Relaxed structures: IrPd2Te6

Films of IrPd2Te6 with (10-10) faces were cut to different thicknesses. Each has the bulk's composition, and bare surfaces. Indices refer to the conventional cell of the ordered crystal (P-31m). On the hexagonal axes of the simpler crystal in which Pd and Ir aren't told apart, (10-10) is of the type {11-20}. The in-plane lattice was held at the bulk's, and all atoms relaxed.

IrPd2Te6 (P-31m), relaxed in PBEsol:
{"group": "P-31m", "cell": {"a": 6.953, "c": 5.135}, "sites": [["Ir", "1a", 0, 0, 0], ["Pd", "2c", "1/3", "2/3", 0], ["Te", "6k", 0, 0.3274, 0.261]]}

The (10-10) surface of IrPd2Te6 (P-31m), 6.2 Å film, relaxed in r2SCAN:
9
Lattice="6.9955 0 0 0 5.3258 0 0 0 17.1016" pbc="T T F"
Te 2.203 1.41 6.676
Te 4.792 3.916 6.676
Pd 0 0 6.838
Ir 3.498 0 8.551
Te 5.604 1.594 8.551
Te 1.391 3.732 8.551
Pd 0 0 10.263
Te 2.203 1.41 10.426
Te 4.792 3.916 10.426

The (10-10) surface of IrPd2Te6 (P-31m), 6.2 Å film, relaxed in PBEsol:
9
Lattice="6.9527 0 0 0 5.135 0 0 0 17.1016" pbc="T T F"
Te 2.214 1.382 6.673
Te 4.739 3.753 6.673
Pd 0 0 6.768
Ir 3.476 0 8.551
Te 5.627 1.516 8.551
Te 1.326 3.619 8.551
Pd 0 0 10.334
Te 2.214 1.382 10.428
Te 4.739 3.753 10.428

The (10-10) surface of IrPd2Te6 (P-31m), 12.3 Å film, relaxed in r2SCAN:
18
Lattice="6.9955 0 0 0 5.3258 0 0 0 23.2539" pbc="T T F"
Te 2.18 1.403 6.802
Te 4.816 3.923 6.802
Pd 0 0 7.011
Te 5.602 1.577 8.612
Te 1.394 3.749 8.612
Ir 3.498 0 8.666
Pd 0 0 10.556
Te 2.27 1.345 10.594
Te 4.726 3.981 10.594
Pd 3.498 0 12.697
Te 5.768 1.345 12.66
Te 1.228 3.981 12.66
Ir 0 0 14.587
Te 2.104 1.577 14.642
Te 4.892 3.749 14.642
Pd 3.498 0 16.243
Te 5.678 1.403 16.452
Te 1.318 3.923 16.452

The (10-10) surface of IrPd2Te6 (P-31m), 12.3 Å film, relaxed in PBEsol:
18
Lattice="6.9527 0 0 0 5.135 0 0 0 23.2539" pbc="T T F"
Te 2.199 1.357 6.785
Te 4.754 3.778 6.785
Pd 0 0 6.923
Te 5.619 1.493 8.635
Te 1.334 3.642 8.635
Ir 3.476 0 8.675
Pd 0 0 10.579
Te 2.265 1.341 10.592
Te 4.687 3.794 10.592
Pd 3.476 0 12.675
Te 5.742 1.341 12.662
Te 1.211 3.794 12.662
Ir 0 0 14.579
Te 2.142 1.493 14.619
Te 4.81 3.642 14.619
Pd 3.476 0 16.331
Te 5.675 1.357 16.469
Te 1.277 3.778 16.469

The (10-10) surface of IrPd2Te6 (P-31m), 18.5 Å film, relaxed in r2SCAN:
27
Lattice="6.9955 0 0 0 5.3258 0 0 0 29.4062" pbc="T T F"
Te 2.162 1.418 6.868
Te 4.834 3.908 6.868
Pd 0 0 7.099
Ir 3.498 0 8.693
Te 5.596 1.583 8.65
Te 1.399 3.743 8.65
Pd 0 0 10.667
Te 2.296 1.309 10.667
Te 4.7 4.016 10.667
Pd 3.498 0 12.738
Te 5.804 1.36 12.75
Te 1.191 3.965 12.75
Ir 0 0 14.703
Te 2.248 1.417 14.703
Te 4.748 3.908 14.703
Pd 3.498 0 16.668
Te 5.804 1.36 16.656
Te 1.191 3.965 16.656
Pd 0 0 18.739
Te 2.296 1.309 18.74
Te 4.7 4.016 18.74
Ir 3.498 0 20.714
Te 5.596 1.583 20.756
Te 1.399 3.743 20.756
Pd 0 0 22.308
Te 2.162 1.418 22.538
Te 4.834 3.908 22.538

The (10-10) surface of IrPd2Te6 (P-31m), 18.5 Å film, relaxed in PBEsol:
27
Lattice="6.9527 0 0 0 5.135 0 0 0 29.4062" pbc="T T F"
Te 2.183 1.375 6.863
Te 4.769 3.76 6.863
Pd 0 0 7.001
Ir 3.476 0 8.722
Te 5.626 1.481 8.704
Te 1.327 3.654 8.704
Pd 0 0 10.686
Te 2.284 1.321 10.67
Te 4.669 3.814 10.67
Pd 3.476 0 12.726
Te 5.776 1.346 12.752
Te 1.177 3.789 12.752
Ir 0 0 14.703
Te 2.251 1.377 14.703
Te 4.702 3.758 14.703
Pd 3.476 0 16.68
Te 5.776 1.346 16.655
Te 1.177 3.789 16.655
Pd 0 0 18.72
Te 2.284 1.321 18.736
Te 4.669 3.814 18.736
Ir 3.476 0 20.685
Te 5.626 1.481 20.702
Te 1.327 3.654 20.702
Pd 0 0 22.406
Te 2.183 1.375 22.544
Te 4.769 3.76 22.544
